Relaxed crystal structures

Y4Se5 (I4/m), relaxed in r2SCAN:
{"group": "I4/m", "cell": {"a": 9.059, "c": 5.735}, "sites": [["Se", "2a", 0, 0, 0], ["Y", "8h", 0.1016, 0.2957, 0], ["Se", "8h", 0.4026, 0.2005, 0]]}

Y4S5 (I4/m), relaxed in r2SCAN:
{"group": "I4/m", "cell": {"a": 8.721, "c": 5.499}, "sites": [["S", "2a", 0, 0, 0], ["Y", "8h", 0.1031, 0.2949, 0], ["S", "8h", 0.4014, 0.1963, 0]]}

Lu4Se5 (I4/m), relaxed in r2SCAN:
{"group": "I4/m", "cell": {"a": 8.824, "c": 5.594}, "sites": [["Se", "2a", 0, 0, 0], ["Lu", "8h", 0.1007, 0.2963, 0], ["Se", "8h", 0.4029, 0.2019, 0]]}

Lu4S5 (I4/m), relaxed in r2SCAN:
{"group": "I4/m", "cell": {"a": 8.47, "c": 5.348}, "sites": [["S", "2a", 0, 0, 0], ["Lu", "8h", 0.1024, 0.2953, 0], ["S", "8h", 0.4019, 0.1979, 0]]}

Lu4S5 (I4/m), relaxed in PBEsol:
{"group": "I4/m", "cell": {"a": 8.366, "c": 5.295}, "sites": [["S", "2a", 0, 0, 0], ["Lu", "8h", 0.1012, 0.2963, 0], ["S", "8h", 0.4026, 0.2013, 0]]}

Sc4Se5 (I4/m), relaxed in r2SCAN:
{"group": "I4/m", "cell": {"a": 8.564, "c": 5.432}, "sites": [["Se", "2a", 0, 0, 0], ["Sc", "8h", 0.1009, 0.2955, 0], ["Se", "8h", 0.4022, 0.2002, 0]]}

Lu4SeS4 (I4/m), relaxed in r2SCAN:
{"group": "I4/m", "cell": {"a": 8.598, "c": 5.343}, "sites": [["Se", "2a", 0, 0, 0], ["Lu", "8h", 0.1069, 0.3018, 0], ["S", "8h", 0.3992, 0.1938, 0]]}

Sc4Se4S (I4/m), relaxed in r2SCAN:
{"group": "I4/m", "cell": {"a": 8.443, "c": 5.441}, "sites": [["S", "2a", 0, 0, 0], ["Sc", "8h", 0.0971, 0.2877, 0], ["Se", "8h", 0.4047, 0.2026, 0]]}

Sc4Se4S (I4/m), relaxed in PBEsol:
{"group": "I4/m", "cell": {"a": 8.318, "c": 5.377}, "sites": [["S", "2a", 0, 0, 0], ["Sc", "8h", 0.0958, 0.2895, 0], ["Se", "8h", 0.406, 0.2072, 0]]}

Sc4Se4S (P-1), relaxed in r2SCAN:
{"group": "P-1", "cell": {"a": 6.617, "b": 6.586, "c": 10.06, "alpha": 108.7, "beta": 103.02, "gamma": 100.31}, "sites": [["Sc", "1a", 0, 0, 0], ["Sc", "1f", 0.5, 0, 0.5], ["Sc", "2i", 0.5071, 0.7974, 0.1078], ["Sc", "2i", 0.5086, 0.4144, 0.3012], ["Sc", "2i", 0.0007, 0.1869, 0.4064], ["Se", "2i", 0.2505, 0.3965, 0.0469], ["Se", "2i", 0.7535, 0.2038, 0.1515], ["Se", "2i", 0.2504, 0, 0.2502], ["S", "2i", 0.745, 0.806, 0.354], ["Se", "2i", 0.2445, 0.5964, 0.4456]]}

Sc4Se4S (C2/m), relaxed in r2SCAN:
{"group": "C2/m", "cell": {"a": 12.631, "b": 3.801, "c": 9.342, "beta": 119.91}, "sites": [["S", "2c", 0, 0, 0.5], ["Sc", "4i", 0.4076, 0, 0.5977], ["Sc", "4i", 0.8004, 0, 0.1981], ["Se", "4i", 0.1978, 0, 0.3007], ["Se", "4i", 0.6004, 0, 0.8993]]}
